Relaxed structures: P3221 SiO2(10-10) on Pca21 Bi2MoO6(120)

4 cells of SiO2(10-10) on 1 of Bi2MoO6(120), with [0001] along [001]; the film is strained by +1.7% and +0.2% in the plane and −0.4% along its normal. The learned potential PET-MAD placed the film on the substrate, for up to three pairs of terminations. DFT then relaxed up to 6 Å on each side of the interface, with the rest of the substrate held and the rest of the film rigid, and the same atoms of each slab alone.

The strained slab of P3221 SiO2(10-10) alone (120 O and 60 Si atoms), relaxed in r2SCAN+rVV10:
180
Lattice="5.4732 0 0 0 19.5393 0 0 0 34.56" pbc="T T F"
O 5.105 2.194 7.262
O 5.134 11.999 7.308
O 5.277 7.408 7.703
O 5.281 17.193 7.726
Si 4.144 1.556 8.234
Si 4.156 11.34 8.25
Si 4.221 6.574 8.391
Si 4.222 16.351 8.4
O 2.671 2.066 8.621
O 2.681 6.951 8.631
O 2.675 11.838 8.621
O 2.679 16.723 8.632
O 4.5 0.341 9.238
O 4.539 5.221 9.218
O 4.501 10.107 9.237
O 4.539 14.994 9.22
O 1.407 4.081 9.792
O 1.403 8.982 9.812
O 1.407 13.852 9.794
O 1.404 18.755 9.816
Si 2.042 2.619 10.003
Si 2.026 7.517 10.001
Si 2.042 12.39 10.002
Si 2.024 17.289 10.002
Si 0.234 0.197 10.314
Si 0.258 5.071 10.32
Si 0.236 9.964 10.314
Si 0.259 14.841 10.322
O 0.878 1.656 10.569
O 0.9 6.525 10.598
O 0.88 11.423 10.567
O 0.901 16.296 10.601
O 3.263 2.687 11.073
O 3.27 7.582 11.058
O 3.264 12.456 11.072
O 3.27 17.352 11.057
O 5.065 4.54 11.687
O 5.062 9.435 11.694
O 5.064 14.309 11.688
O 5.061 19.206 11.694
Si 3.866 3.612 12.249
Si 3.866 8.5 12.248
Si 3.866 13.381 12.249
Si 3.866 18.27 12.248
O 2.667 4.535 12.823
O 2.663 9.415 12.824
O 2.666 14.304 12.823
O 2.662 19.184 12.824
O 4.49 2.679 13.407
O 4.49 7.564 13.407
O 4.49 12.449 13.407
O 4.49 17.334 13.407
O 1.394 1.648 13.978
O 1.394 6.533 13.978
O 1.394 11.418 13.978
O 1.394 16.303 13.978
Si 2.036 0.187 14.21
Si 2.036 5.072 14.21
Si 2.036 9.957 14.21
Si 2.036 14.841 14.21
Si 0.214 2.629 14.494
Si 0.214 7.514 14.494
Si 0.214 12.399 14.494
Si 0.214 17.284 14.494
O 0.857 4.09 14.727
O 0.857 8.975 14.727
O 0.857 13.86 14.727
O 0.857 18.745 14.727
O 3.232 0.237 15.298
O 3.232 5.122 15.298
O 3.232 10.007 15.298
O 3.232 14.892 15.298
O 5.057 2.097 15.88
O 5.057 6.982 15.88
O 5.057 11.867 15.88
O 5.057 16.752 15.88
Si 3.862 1.17 16.453
Si 3.862 6.054 16.453
Si 3.862 10.939 16.453
Si 3.862 15.824 16.453
O 2.667 2.097 17.027
O 2.667 6.982 17.027
O 2.667 11.867 17.027
O 2.667 16.752 17.027
O 4.49 0.237 17.609
O 4.49 5.121 17.609
O 4.49 10.006 17.609
O 4.49 14.891 17.609
O 1.394 4.091 18.18
O 1.394 8.976 18.18
O 1.394 13.861 18.18
O 1.394 18.745 18.18
Si 2.036 2.629 18.412
Si 2.036 7.514 18.412
Si 2.036 12.399 18.412
Si 2.036 17.284 18.412
Si 0.214 0.187 18.696
Si 0.214 5.072 18.696
Si 0.214 9.957 18.696
Si 0.214 14.841 18.696
O 0.857 1.648 18.929
O 0.857 6.533 18.929
O 0.857 11.418 18.929
O 0.857 16.303 18.929
O 3.232 2.68 19.5
O 3.232 7.565 19.5
O 3.232 12.45 19.5
O 3.232 17.334 19.5
O 5.057 4.54 20.082
O 5.057 9.425 20.082
O 5.057 14.309 20.082
O 5.057 19.194 20.082
Si 3.862 3.612 20.655
Si 3.862 8.497 20.655
Si 3.862 13.382 20.655
Si 3.862 18.267 20.655
O 2.667 4.54 21.229
O 2.667 9.424 21.229
O 2.667 14.309 21.229
O 2.667 19.194 21.229
O 4.49 2.679 21.811
O 4.49 7.564 21.811
O 4.49 12.449 21.811
O 4.49 17.334 21.811
O 1.394 1.648 22.382
O 1.394 6.533 22.382
O 1.394 11.418 22.382
O 1.394 16.303 22.382
Si 2.036 0.187 22.614
Si 2.036 5.072 22.614
Si 2.036 9.957 22.614
Si 2.036 14.841 22.614
Si 0.208 2.632 22.899
Si 0.208 7.517 22.899
Si 0.208 12.401 22.899
Si 0.208 17.286 22.899
O 0.864 4.088 23.148
O 0.864 8.973 23.148
O 0.864 13.858 23.148
O 0.864 18.743 23.148
O 3.255 0.213 23.687
O 3.255 5.098 23.687
O 3.255 9.983 23.687
O 3.255 14.867 23.687
O 4.995 2.136 24.272
O 4.995 7.021 24.272
O 4.995 11.906 24.272
O 4.995 16.791 24.272
Si 3.846 1.165 24.854
Si 3.846 6.05 24.854
Si 3.846 10.934 24.854
Si 3.846 15.819 24.854
O 2.577 1.872 25.523
O 2.577 6.757 25.523
O 2.577 11.642 25.523
O 2.577 16.526 25.523
O 4.616 0.246 25.968
O 4.616 5.131 25.968
O 4.616 10.015 25.968
O 4.616 14.9 25.968
O 0.983 3.43 26.743
O 0.983 8.315 26.743
O 0.983 13.2 26.743
O 0.983 18.085 26.743
Si 0.408 4.863 26.854
Si 0.408 9.748 26.854
Si 0.408 14.633 26.854
Si 0.408 19.518 26.854
Si 2.228 2.362 27.081
Si 2.228 7.247 27.081
Si 2.228 12.131 27.081
Si 2.228 17.016 27.081
O 1.229 1.08 27.601
O 1.229 5.965 27.601
O 1.229 10.849 27.601
O 1.229 15.734 27.601
O 3.419 2.837 27.913
O 3.419 7.722 27.913
O 3.419 12.607 27.913
O 3.419 17.492 27.913
